Relaxed structures from a DFT study of the aqueous equilibrium [Ce(OH)2(H2O)5]⁺ ⇌ [Ce(OH)3(H2O)3] + H2O + H⁺

They can include metastable forms and fragments. Learned potentials proposed many of the starting structures.

A dissolved species with 12 outer waters (1 Ce, 36 H and 19 O atoms, charge +1, doublet), relaxed in B3LYP-D4 in a continuum of water:
56
pbc="F F F"
Ce -1.092 0.765 -0.389
O -0.552 -1.894 -0.371
O -2.612 -0.253 1.412
O -0.374 -0.042 -2.839
O 1.009 0.095 1.136
O -2.929 1.327 -1.506
O -1.203 2.488 1.168
O 0.962 2.239 -1.194
H -0.698 3.291 0.974
H -3.746 1.606 -1.933
H 1.695 -0.416 0.681
H -3.218 -0.976 1.114
H 0.799 2.46 -2.143
H 0.401 -0.626 -2.682
H 0.329 -1.911 -0.82
H -2.004 -0.638 2.09
H 1.779 1.681 -1.192
H 1.471 0.858 1.561
H -1.073 -0.607 -3.259
H -0.395 -2.188 0.54
O 0.224 2.422 -3.834
H 0.93 2.394 -4.496
H -0.005 1.477 -3.654
O -2.675 -3.047 -1.585
H -1.842 -2.732 -1.149
H -2.58 -4.008 -1.674
O 2.084 2.239 2.5
H 1.266 2.153 3.051
H 1.906 2.994 1.887
O -2.388 -1.549 -3.872
H -2.132 -2.113 -4.617
H -2.549 -2.169 -3.12
O 3.208 0.649 -1.124
H 3.892 0.892 -1.767
H 3.635 0.737 -0.23
O -0.599 -0.984 3.105
H -0.432 -1.919 3.362
H 0.075 -0.758 2.424
O 1.507 4.183 0.638
H 2.233 4.757 0.356
H 1.345 3.564 -0.117
O -0.413 1.889 3.623
H -0.766 2.112 2.702
H -0.506 0.92 3.684
O 1.73 -1.537 -1.822
H 2.349 -0.815 -1.55
H 2.272 -2.221 -2.241
O 4.283 0.984 1.351
H 3.555 1.378 1.883
H 4.502 0.154 1.801
O -0.187 -3.626 3.852
H 0.754 -3.851 3.924
H -0.538 -4.261 3.207
O -4.335 -2.142 0.424
H -4.539 -2.867 1.034
H -3.813 -2.556 -0.304

A dissolved species with 12 outer waters (1 Ce, 36 H and 19 O atoms, charge +1, doublet), relaxed in B3LYP-D4 in a continuum of water:
56
pbc="F F F"
Ce -0.342 0.368 -0.142
O 0.889 -1.888 0.406
O -0.757 0.238 2.388
O -0.978 -1.225 -2.146
O 1.848 1.167 1.137
O -2.706 0.446 -0.054
O -0.515 2.672 -0.487
O 1.349 0.718 -2.069
H 0.216 3.156 -0.898
H -3.034 1.27 -0.458
H 2.284 0.397 1.569
H -1.714 0.079 2.571
H 1.697 0.032 -2.681
H -0.892 -0.875 -3.068
H 1.117 -2.402 -0.402
H -0.246 -0.344 2.994
H 2.114 1.275 -1.794
H 1.655 1.817 1.863
H -1.929 -1.472 -2.018
H 1.713 -1.752 0.927
O 2.784 -1.161 2.242
H 3.671 -1.453 2.495
H 2.186 -1.35 3.006
O -3.541 -1.647 -1.373
H -3.325 -0.804 -0.852
H -4.236 -1.395 -1.999
O 1.005 -3.055 -2.073
H 0.163 -2.536 -2.155
H 0.771 -3.983 -2.225
O -3.478 0.028 2.406
H -3.281 0.192 1.426
H -3.833 -0.872 2.449
O -2.987 3.126 -1.373
H -3.013 2.971 -2.329
H -2.027 3.009 -1.117
O 1.218 2.966 3.065
H 1.836 3.71 3.106
H 0.381 3.34 2.68
O -1.079 3.745 1.861
H -0.878 3.383 0.943
H -1.208 4.697 1.742
O 2.07 -1.276 -3.849
H 2.949 -1.425 -4.23
H 1.858 -2.069 -3.302
O -0.41 -0.364 -4.684
H -0.807 -0.91 -5.38
H 0.513 -0.693 -4.596
O -0.545 -3.345 2.272
H -0.075 -2.911 1.52
H -0.259 -4.271 2.249
O 0.694 -1.58 3.918
H 0.609 -1.692 4.876
H 0.237 -2.351 3.497
O 3.244 2.324 -0.888
H 4.167 2.031 -0.905
H 2.86 1.939 -0.061

A dissolved species with 12 outer waters (1 Ce, 36 H and 19 O atoms, charge +1, doublet), relaxed in B3LYP-D4 in a continuum of water:
56
pbc="F F F"
Ce -0.405 1.539 0.17
O -0.19 -0.982 -0.42
O -1.431 0.17 2.21
O -0.853 1.625 -2.377
O 1.464 1.274 2.091
O -2.706 1.901 0.063
O 0.023 3.73 0.58
O 2.025 1.259 -0.983
H 0.882 4.064 0.872
H -3.089 2.393 -0.677
H 1.934 0.413 2.166
H -2.346 -0.078 1.927
H 2.518 0.586 -0.49
H -0.134 1.249 -2.927
H 0.208 -1.419 -1.209
H -0.914 -0.67 2.239
H 2.574 2.091 -0.916
H 0.968 1.385 2.938
H -1.657 1.078 -2.568
H 0.106 -1.458 0.395
O 3.419 3.532 -0.716
H 3.414 3.571 0.275
H 4.351 3.454 -0.967
O 2.774 -1.198 2.357
H 3.383 -1.435 1.64
H 3.302 -1.274 3.168
O -3.092 0.097 -2.739
H -3.422 0.071 -1.826
H -2.797 -0.826 -2.925
O 1.419 0.445 -3.489
H 2.003 0.751 -4.199
H 1.817 0.755 -2.637
O -1.34 -4.249 1.341
H -0.947 -4.975 0.833
H -1.82 -3.699 0.675
O -0.275 1.638 4.191
H -0.156 1.114 4.997
H -0.879 1.105 3.622
O -2.144 -2.461 -3.172
H -2.363 -2.936 -3.988
H -1.161 -2.375 -3.158
O 0.162 -2.049 2.026
H 1.113 -2.047 2.256
H -0.169 -2.968 1.913
O -3.86 -0.27 0.992
H -3.562 -1.017 0.433
H -3.514 0.56 0.537
O 0.554 -2.03 -2.835
H 0.945 -1.202 -3.211
H 1.219 -2.724 -2.956
O 3.126 3.457 1.98
H 3.923 3.29 2.505
H 2.578 2.637 2.064
O -2.558 -2.413 -0.373
H -2.662 -2.639 -1.319
H -1.757 -1.836 -0.382

A dissolved species with 12 outer waters (1 Ce, 36 H and 19 O atoms, charge +1, doublet), relaxed in B3LYP-D4 in a continuum of water:
56
pbc="F F F"
Ce -0.374 -0.391 -0.393
O 0.967 -2.646 -0.673
O -0.641 -1.675 1.792
O -1.108 -1.357 -2.737
O 1.897 0.103 0.878
O -2.726 -0.675 -0.17
O -0.693 1.84 0.052
O 1.296 0.444 -2.297
H -0.128 2.512 -0.371
H -3.264 0.009 -0.595
H 2.348 -0.76 1.03
H -1.536 -1.531 2.19
H 0.854 1.119 -2.871
H -0.332 -1.774 -3.166
H 1.384 -2.627 -1.559
H 0.01 -1.717 2.528
H 2.048 0.925 -1.88
H 1.754 0.48 1.782
H -1.748 -2.073 -2.495
H 1.687 -2.7 -0.01
O -3.184 1.36 3.614
H -2.336 1.734 3.263
H -3.056 1.302 4.573
O -0.854 2.332 2.569
H -0.805 3.292 2.689
H -0.799 2.172 1.552
O -0.025 2.41 -3.666
H -0.914 1.968 -3.7
H 0.222 2.589 -4.585
O 2.755 -2.448 1.483
H 2.36 -2.329 2.378
H 3.679 -2.703 1.623
O 1.544 -2.049 -3.318
H 2.156 -2.228 -4.047
H 1.645 -1.094 -3.086
O 3.1 1.856 -0.777
H 2.811 1.236 -0.061
H 4.066 1.801 -0.822
O -3.052 -2.857 -1.61
H -2.756 -3.616 -1.085
H -2.996 -2.063 -0.987
O 1.341 -1.662 3.706
H 1.385 -0.678 3.774
H 1.215 -1.998 4.606
O 1.078 3.746 -1.415
H 1.853 3.181 -1.214
H 0.702 3.362 -2.234
O 1.36 1.051 3.386
H 1.983 1.677 3.784
H 0.537 1.572 3.171
O -3.237 -1.149 2.384
H -3.167 -0.919 1.41
H -3.258 -0.281 2.848
O -2.316 0.978 -3.54
H -2.808 0.856 -4.366
H -1.924 0.096 -3.337

A dissolved species with 12 outer waters (1 Ce, 34 H and 18 O atoms, charge +1, doublet), relaxed in B3LYP-D4 in a continuum of water:
53
pbc="F F F"
Ce -1.535 -0.252 -1.846
O -1.501 2.022 -0.416
O -1.361 -0.897 0.738
O 0.967 -0.44 -1.269
O -1.375 -2.247 -2.908
O -1.525 1.218 -3.569
O -3.952 -0.698 -1.141
H -1.315 2.733 -1.076
H -1.316 -3.068 -2.398
H 1.179 -1.413 -1.181
H -2.136 -0.622 1.252
H -3.992 -1.627 -0.804
H -1.255 2.127 -3.358
H 1.087 -0.09 -0.371
H -0.56 -0.587 1.244
H -0.777 2.124 0.245
H -4.086 -0.092 -0.373
O 2.979 -1.683 1.17
H 2.249 -1.095 1.498
H 3.355 -2.096 1.961
O -3.947 1.338 0.71
H -3.792 1.126 1.643
H -3.08 1.666 0.372
O -1.106 -3.554 0.228
H -1.035 -4.062 1.051
H -1.191 -2.609 0.511
O 1.504 -3.017 -0.781
H 0.642 -3.308 -0.409
H 2.051 -2.75 -0.009
O -3.84 -3.361 -0.477
H -4.363 -3.677 0.275
H -2.903 -3.535 -0.228
O 3.131 1.114 -2.099
H 3.767 0.78 -1.42
H 2.356 0.522 -1.981
O 0.729 -0.488 4.672
H 0.031 -1.124 4.894
H 0.5 0.307 5.179
O 0.892 -0.11 1.958
H 0.819 -0.192 2.939
H 0.939 0.857 1.755
O 1.951 3.335 -1.142
H 2.447 2.554 -1.519
H 2.59 4.062 -1.102
O 0.747 2.48 1.144
H 0.695 3.199 1.791
H 1.267 2.836 0.379
O 4.75 0.006 -0.135
H 4.144 -0.596 0.362
H 5.064 0.643 0.524
O -0.534 3.79 -2.283
H -0.744 4.735 -2.256
H 0.39 3.714 -1.943

A dissolved species with 12 outer waters (1 Ce, 34 H and 18 O atoms, charge +1, doublet), relaxed in B3LYP-D4 in a continuum of water:
53
pbc="F F F"
Ce 0.755 -0.73 -0.623
O 1.091 1.32 1.023
O 1.227 -1.992 1.579
O 3.299 -1.008 -0.781
O 0.502 -2.668 -1.902
O 0.817 0.859 -2.302
O -1.704 -0.227 -0.316
H 0.892 2.087 0.433
H -0.008 -3.428 -1.584
H 3.401 -1.847 -1.298
H 0.629 -1.737 2.322
H -2.164 -0.669 0.446
H 0.255 0.719 -3.078
H 3.643 -1.19 0.125
H 2.149 -1.798 1.865
H 0.45 1.386 1.776
H -1.939 0.737 -0.301
O -3.405 1.98 -3
H -3.144 1.025 -3.075
H -2.926 2.432 -3.711
O -2.278 2.429 -0.533
H -1.369 2.777 -0.706
H -2.717 2.364 -1.417
O 3.571 1.414 2.19
H 2.671 1.449 1.78
H 3.458 1.771 3.084
O 3.857 -1.255 1.914
H 3.856 -0.286 2.133
H 4.611 -1.647 2.38
O -0.595 -1.82 -4.179
H 0.03 -1.185 -4.561
H -0.148 -2.155 -3.343
O 0.346 3.028 -0.971
H 0.771 3.815 -1.341
H 0.549 2.249 -1.597
O -2.746 -0.661 -2.883
H -2.396 -0.616 -1.966
H -1.997 -1.025 -3.414
O -3.032 2.206 2.073
H -3.374 3.05 2.402
H -2.838 2.358 1.115
O 3.068 -3.247 -2.337
H 3.291 -4.088 -1.91
H 2.08 -3.129 -2.194
O -0.66 1.462 3.104
H -0.402 2.067 3.816
H -1.546 1.779 2.776
O -2.836 -1.49 1.782
H -3.013 -2.422 1.586
H -2.093 -1.497 2.433
O -0.646 -1.217 3.415
H -0.652 -1.507 4.34
H -0.639 -0.225 3.433

A dissolved species with 12 outer waters (1 Ce, 34 H and 18 O atoms, charge +1, doublet), relaxed in B3LYP-D4 in a continuum of water:
53
pbc="F F F"
Ce 1.846 -1.068 -1.115
O 0.359 1.013 -0.348
O 0.682 -1.973 1.096
O 3.257 0.01 0.718
O 2.829 -3.071 -1.413
O 2.565 0.115 -2.91
O -0.508 -1.563 -2.04
H -0.384 0.989 -0.991
H 2.949 -3.894 -0.921
H 2.668 0.156 1.494
H -0.282 -2.056 0.915
H -1.03 -1.955 -1.299
H 2.338 1.042 -3.066
H 3.575 0.901 0.423
H 0.806 -1.205 1.709
H -0.062 1.12 0.528
H -0.942 -0.7 -2.212
O 1.634 -1.579 4.874
H 1.591 -2.395 4.315
H 0.886 -1.651 5.486
O 4.095 2.387 -0.334
H 3.269 2.759 -0.724
H 4.404 3.056 0.294
O -4.047 -0.804 -0.237
H -4.928 -1.073 0.067
H -4.083 -0.814 -1.229
O -3.043 1.783 -0.041
H -3.478 0.902 0.016
H -2.35 1.759 0.648
O 1.382 0.103 2.73
H 0.59 0.676 2.718
H 1.411 -0.369 3.598
O -0.105 2.847 -3.558
H -0.488 3.702 -3.806
H 0.548 3.054 -2.849
O -1.89 -2.409 0.199
H -2.185 -3.33 0.262
H -2.715 -1.865 0.129
O -1.01 1.526 2.107
H -1.633 1.02 2.652
H -1.006 2.417 2.491
O -3.833 -0.619 -2.951
H -3.512 -1.44 -3.355
H -3.039 -0.038 -2.894
O 1.604 -3.676 3.076
H 0.968 -4.386 3.252
H 1.233 -3.182 2.306
O 1.64 3.177 -1.371
H 1.166 2.445 -0.898
H 1.366 3.991 -0.921
O -1.675 1.007 -2.277
H -1.225 1.724 -2.789
H -2.206 1.433 -1.557

A dissolved species with 12 outer waters (1 Ce, 34 H and 18 O atoms, charge +1, doublet), relaxed in B3LYP-D4 in a continuum of water:
53
pbc="F F F"
Ce -0.078 -0.688 -0.88
O 0.582 1.867 -0.617
O -0.37 -0.137 1.688
O 2.355 -1.141 -0.297
O -0.193 -2.98 -1.112
O -0.03 -0.087 -3.093
O -2.603 -0.774 -0.45
H 0.437 2.366 -1.461
H 0.456 -3.527 -1.576
H 2.457 -1.748 0.483
H -1.01 -0.797 2.043
H -2.715 -1.15 0.452
H 0.277 0.812 -3.288
H 2.73 -0.281 0.013
H 0.442 -0.142 2.25
H -0.037 2.255 0.043
H -2.956 0.155 -0.41
O -2.653 2.558 -2.952
H -3.265 3.126 -3.444
H -2.686 1.667 -3.399
O 2.695 -2.513 2.03
H 2.005 -3.165 2.305
H 2.492 -1.689 2.522
O -2.512 0.061 -3.936
H -2.515 -0.017 -4.901
H -1.545 -0.05 -3.656
O -1.274 2.392 1.343
H -1.208 2.976 2.113
H -1.009 1.488 1.648
O 5.207 2.837 0.203
H 5.121 3.777 0.429
H 5.466 2.835 -0.732
O -1.191 -4.126 0.969
H -0.797 -3.726 0.11
H -1.721 -4.892 0.702
O 2.056 0.061 2.92
H 2.461 0.627 2.215
H 2.184 0.532 3.756
O -2.36 -1.959 2.055
H -2.986 -2.149 2.769
H -2.016 -2.835 1.733
O 0.829 -4.408 2.763
H 0.449 -4.218 3.634
H 0.067 -4.351 2.132
O 2.938 1.345 0.692
H 3.72 1.911 0.497
H 2.172 1.711 0.193
O -3.388 1.824 -0.371
H -3.138 2.16 -1.263
H -2.693 2.153 0.241
O 0.045 3.061 -2.988
H -0.942 2.991 -3.027
H 0.245 4.002 -3.094

A dissolved species with 12 outer waters (1 Ce, 40 H and 21 O atoms, charge +1, doublet), relaxed in B3LYP-D4 in a continuum of water:
62
pbc="F F F"
Ce -1.132 -0.164 -0.517
O -1.622 2.386 0.266
O 0.793 -2.083 0.113
O 0.261 0.448 1.826
O 1.181 1.028 -1.033
O -3.449 0.09 -0.676
O -1.255 -1.847 -2.113
O -2.052 -1.693 1.368
O -1.363 1.148 -2.79
O -4.19 -0.044 1.847
H -2.15 2.45 1.098
H -0.754 2.82 0.45
H 0.632 -2.323 1.039
H 1.658 -1.604 0.12
H 0.346 -0.404 2.315
H 1.162 0.697 1.572
H 1.941 0.482 -0.722
H 1.308 1.153 -2.006
H -3.795 0.844 -1.173
H -2.035 -1.781 -2.682
H -1.414 -1.834 2.101
H -2.813 -1.184 1.744
H -1.729 2.053 -2.666
H -0.496 1.248 -3.238
H -4.003 0.065 0.861
H -3.861 0.793 2.237
O 3.114 -0.673 -0.128
H 3.703 -0.462 0.611
H 3.687 -1.016 -0.857
O -0.909 -0.491 5.454
H -0.314 -0.471 6.219
H -0.83 0.402 5.04
O 1.256 1.172 -3.742
H 1.724 1.866 -4.23
H 1.708 0.309 -3.968
O 1.636 -4.383 -1.21
H 2.6 -4.407 -1.114
H 1.349 -3.598 -0.686
O 2.415 -1.191 -4.206
H 1.749 -1.889 -3.956
H 3.154 -1.318 -3.576
O 0.943 3.352 0.386
H 1.384 3.237 1.241
H 1.156 2.532 -0.126
O -0.034 -1.851 3.281
H 0.547 -2.596 3.492
H -0.313 -1.455 4.149
O -3.025 2.405 2.641
H -2.248 2.296 3.243
H -3.49 3.201 2.941
O 0.609 -3.071 -3.5
H -0.121 -2.593 -2.987
H 1.045 -3.62 -2.814
O -2.591 3.494 -2.013
H -2.157 4.345 -2.174
H -2.288 3.212 -1.113
O 4.489 -1.605 -2.294
H 4.735 -2.543 -2.244
H 5.316 -1.142 -2.502
O -0.726 1.827 3.968
H -0.287 1.431 3.172
H -0.15 2.551 4.259

A dissolved species with 12 outer waters (1 Ce, 40 H and 21 O atoms, charge +1, doublet), relaxed in B3LYP-D4 in a continuum of water:
62
pbc="F F F"
Ce -0.334 0.001 -0.557
O -0.309 2.691 -0.555
O 2.163 -3.193 -0.047
O 0.922 0.665 1.669
O 2.092 0.722 -1.432
O -2.631 0.489 -0.545
O 0.371 -1.957 -1.65
O -1.147 -1.692 1.157
O -0.808 0.684 -3.001
O -2.912 1.672 1.867
H -0.322 2.98 0.386
H 0.496 3.072 -0.979
H 2.975 -2.647 -0.157
H 1.468 -2.75 -0.609
H 0.778 -0.016 2.37
H 0.485 1.492 1.988
H 2.725 0.713 -0.678
H 2.389 0.026 -2.064
H -2.867 1.182 -1.181
H -0.291 -2.575 -1.994
H -0.692 -1.631 2.028
H -2.08 -1.95 1.348
H -1.3 1.534 -3.021
H -0.075 0.755 -3.659
H -2.826 1.222 0.978
H -3.057 0.948 2.518
O 1.96 -3.497 2.624
H 2.881 -3.497 2.926
H 2.011 -3.38 1.635
O 2.313 -1.315 -3.232
H 1.547 -1.685 -2.673
H 2.974 -2.016 -3.317
O 1.268 0.655 -4.8
H 1.841 1.43 -4.701
H 1.749 -0.076 -4.342
O -0.566 2.878 2.16
H -1.483 2.472 2.147
H -0.569 3.579 2.827
O -2.232 3.006 -2.467
H -1.595 3.079 -1.716
H -2.129 3.823 -2.977
O 3.511 0.687 0.921
H 4.007 1.466 1.212
H 2.612 0.748 1.337
O -4.69 -1.119 -0.453
H -3.91 -0.473 -0.518
H -5.471 -0.566 -0.303
O 4.491 -1.665 -0.158
H 4.739 -1.438 -1.067
H 4.207 -0.813 0.245
O -3.305 -0.41 3.69
H -3.546 -1.139 3.072
H -4.095 -0.267 4.233
O 1.853 3.337 -2.108
H 2.61 3.833 -1.761
H 2.08 2.385 -1.97
O -3.749 -2.294 1.744
H -4.036 -3.215 1.833
H -4.212 -1.923 0.94
O 0.453 -1.414 3.351
H 1.06 -2.191 3.199
H 0.205 -1.42 4.287

A dissolved species with 12 outer waters (1 Ce, 40 H and 21 O atoms, charge +1, doublet), relaxed in B3LYP-D4 in a continuum of water:
62
pbc="F F F"
Ce 1.084 -1.672 0.014
O 0.468 2.3 -0.079
O 2.696 -2.823 1.79
O 1.104 -0.093 2.188
O 3.479 -0.466 -0.24
O -1.222 -1.231 -0.408
O 1.589 -3.248 -1.442
O -0.153 -3.199 1.7
O 0.99 0.252 -1.84
O -1.438 0.691 1.391
H -0.141 1.798 0.506
H 1.32 2.332 0.406
H 3.652 -2.613 1.653
H 2.496 -2.572 2.705
H 1.02 -0.682 2.974
H 0.229 0.34 2.101
H 3.399 0.388 0.245
H 3.63 -0.226 -1.186
H -1.345 -0.781 -1.261
H 1.839 -4.009 -1.977
H 0.156 -2.933 2.592
H -1.139 -3.216 1.798
H 0.873 1.045 -1.259
H 0.147 0.227 -2.36
H -1.421 -0.034 0.684
H -2.171 1.3 1.134
O 3.463 0.151 -2.923
H 3.79 1.03 -3.166
H 2.509 0.279 -2.694
O 0.394 -1.882 4.117
H 0.67 -2.032 5.033
H -0.516 -1.497 4.151
O -1.498 0.37 -2.913
H -1.667 1.288 -2.597
H -1.6 0.392 -3.892
O -1.739 2.864 -1.732
H -0.873 2.899 -1.277
H -1.815 3.696 -2.256
O -1.757 0.357 -5.682
H -0.996 0.773 -6.118
H -2.52 0.87 -5.99
O 5.225 -2.116 1.021
H 4.734 -1.429 0.505
H 5.768 -1.623 1.654
O -3.632 -2.215 -0.15
H -2.703 -1.823 -0.267
H -4.227 -1.452 -0.112
O 2.849 1.746 1.287
H 2.314 1.129 1.845
H 3.422 2.24 1.892
O -3.398 2.346 0.386
H -3.573 3.161 0.878
H -2.867 2.627 -0.401
O -2.066 -0.777 3.628
H -1.889 -0.177 2.857
H -2.624 -0.272 4.238
O -2.828 -3.123 2.297
H -3.237 -2.807 1.454
H -2.693 -2.307 2.828
O -2.068 5.147 -3.236
H -1.306 5.35 -3.801
H -2.185 5.942 -2.692

A dissolved species with 12 outer waters (1 Ce, 40 H and 21 O atoms, charge +1, doublet), relaxed in B3LYP-D4 in a continuum of water:
62
pbc="F F F"
Ce -0.418 0.327 0.214
O -1.176 2.805 1.013
O 1.926 -2.747 0.728
O 0.16 0.505 2.774
O 1.921 1.408 0.503
O -2.661 0.44 -0.489
O 0.597 -1.305 -1.107
O -1.63 -1.685 1.384
O -0.017 1.671 -2.004
O -3.535 1.718 1.695
H -2.058 2.559 1.407
H -0.666 3.233 1.717
H 2.461 -2.032 1.14
H 1.402 -2.275 0.02
H 0.805 -0.162 3.055
H -0.675 0.284 3.248
H 2.507 0.742 0.944
H 2.331 1.583 -0.376
H -2.921 0.991 -1.25
H -0.022 -1.733 -1.727
H -1.079 -2.436 1.733
H -2.267 -2.055 0.731
H -0.488 2.533 -1.934
H -0.473 1.183 -2.74
H -3.324 1.195 0.865
H -3.289 1.11 2.424
O 5.054 -1.035 -0.57
H 5.622 -0.295 -0.831
H 4.309 -1.032 -1.224
O -0.022 -3.624 2.324
H 0.773 -3.326 1.796
H 0.207 -3.461 3.251
O 2.914 -0.971 -2.26
H 1.999 -1.134 -1.844
H 2.935 -1.478 -3.084
O -1.581 -2.178 -2.886
H -2.279 -2.248 -2.187
H -1.732 -2.923 -3.487
O -1.467 0.4 -3.91
H -1.587 -0.52 -3.574
H -2.261 0.9 -3.625
O -3.315 2.172 -2.754
H -2.801 2.91 -2.354
H -4.203 2.521 -2.92
O -1.569 3.883 -1.458
H -1.458 3.671 -0.499
H -1.343 4.819 -1.566
O 2.731 1.783 -2.141
H 2.905 0.826 -2.298
H 1.754 1.847 -2.248
O -3.283 -2.036 -0.777
H -4.238 -2.195 -0.793
H -3.149 -1.022 -0.705
O 3.44 -0.57 1.588
H 4.14 -0.701 0.902
H 3.897 -0.468 2.453
O 4.707 -0.281 4.035
H 4.477 -0.982 4.665
H 4.475 0.543 4.492
O -2.416 -0.168 3.484
H -2.763 -0.637 4.258
H -2.285 -0.85 2.779
